Relaxed crystal structures

Ba2PdO2F2 (I4/mmm), relaxed in PBE:
{"group": "I4/mmm", "cell": {"a": 4.2, "c": 14.102}, "sites": [["Ba", "4e", 0, 0, 0.365], ["Pd", "2a", 0, 0, 0], ["O", "4c", 0, 0.5, 0], ["F", "4d", 0, 0.5, 0.25]]}

BaFeO3 (Pm-3m), relaxed in PBE:
{"group": "Pm-3m", "cell": {"a": 3.95}, "sites": [["Ba", "1a", 0, 0, 0], ["Fe", "1b", 0.5, 0.5, 0.5], ["O", "3c", 0, 0.5, 0.5]]}

BaYCo2O5 (P4/mmm), relaxed in PBE:
{"group": "P4/mmm", "cell": {"a": 3.869, "c": 7.505}, "sites": [["Ba", "1a", 0, 0, 0], ["Y", "1b", 0, 0, 0.5], ["Co", "2h", 0.5, 0.5, 0.2549], ["O", "1c", 0.5, 0.5, 0], ["O", "4i", 0, 0.5, 0.312]]}

BaCo2As2 (I4/mmm), relaxed in PBE:
{"group": "I4/mmm", "cell": {"a": 3.971, "c": 12.577}, "sites": [["Ba", "2a", 0, 0, 0], ["Co", "4d", 0, 0.5, 0.25], ["As", "4e", 0, 0, 0.3468]]}

BaPt2Be2 (I4/mmm), relaxed in PBE:
{"group": "I4/mmm", "cell": {"a": 4.144, "c": 10.786}, "sites": [["Ba", "2a", 0, 0, 0], ["Be", "4d", 0, 0.5, 0.25], ["Pt", "4e", 0, 0, 0.3476]]}

BaPt2Be2 (I4/mmm), relaxed in PBE:
{"group": "I4/mmm", "cell": {"a": 4.112, "c": 11.6}, "sites": [["Ba", "2a", 0, 0, 0], ["Pt", "4d", 0, 0.5, 0.25], ["Be", "4e", 0, 0, 0.3304]]}

BaBe2As2 (I4/mmm), relaxed in PBE:
{"group": "I4/mmm", "cell": {"a": 3.877, "c": 13.222}, "sites": [["Ba", "2a", 0, 0, 0], ["Be", "4d", 0, 0.5, 0.25], ["As", "4e", 0, 0, 0.3496]]}

BaBe2Si2 (I4/mmm), relaxed in PBE:
{"group": "I4/mmm", "cell": {"a": 4.246, "c": 9.792}, "sites": [["Ba", "2a", 0, 0, 0], ["Be", "4d", 0, 0.5, 0.25], ["Si", "4e", 0, 0, 0.3696]]}

BaBe2SiAs (I4mm), relaxed in PBE:
{"group": "I4mm", "cell": {"a": 3.739, "c": 13.974}, "sites": [["Ba", "2a", 0, 0, 0], ["Be", "4b", 0, 0.5, 0.252], ["Si", "2a", 0, 0, 0.3539], ["As", "2a", 0, 0, 0.6544]]}

BaCoBeAs2 (I-4m2), relaxed in PBE:
{"group": "I-4m2", "cell": {"a": 3.951, "c": 12.608}, "sites": [["Ba", "2a", 0, 0, 0], ["Be", "2c", 0, 0.5, 0.25], ["Co", "2d", 0, 0.5, 0.75], ["As", "4e", 0, 0, 0.3488]]}

KBaBe4As4 (P4/mmm), relaxed in PBE:
{"group": "P4/mmm", "cell": {"a": 3.772, "c": 14.004}, "sites": [["Ba", "1a", 0, 0, 0], ["K", "1d", 0.5, 0.5, 0.5], ["Be", "4i", 0, 0.5, 0.2441], ["As", "2h", 0.5, 0.5, 0.1453], ["As", "2g", 0, 0, 0.3401]]}

CsBaBe4As4 (P4/mmm), relaxed in PBE:
{"group": "P4/mmm", "cell": {"a": 3.807, "c": 14.525}, "sites": [["Ba", "1a", 0, 0, 0], ["Cs", "1d", 0.5, 0.5, 0.5], ["Be", "4i", 0, 0.5, 0.2342], ["As", "2h", 0.5, 0.5, 0.1392], ["As", "2g", 0, 0, 0.3254]]}
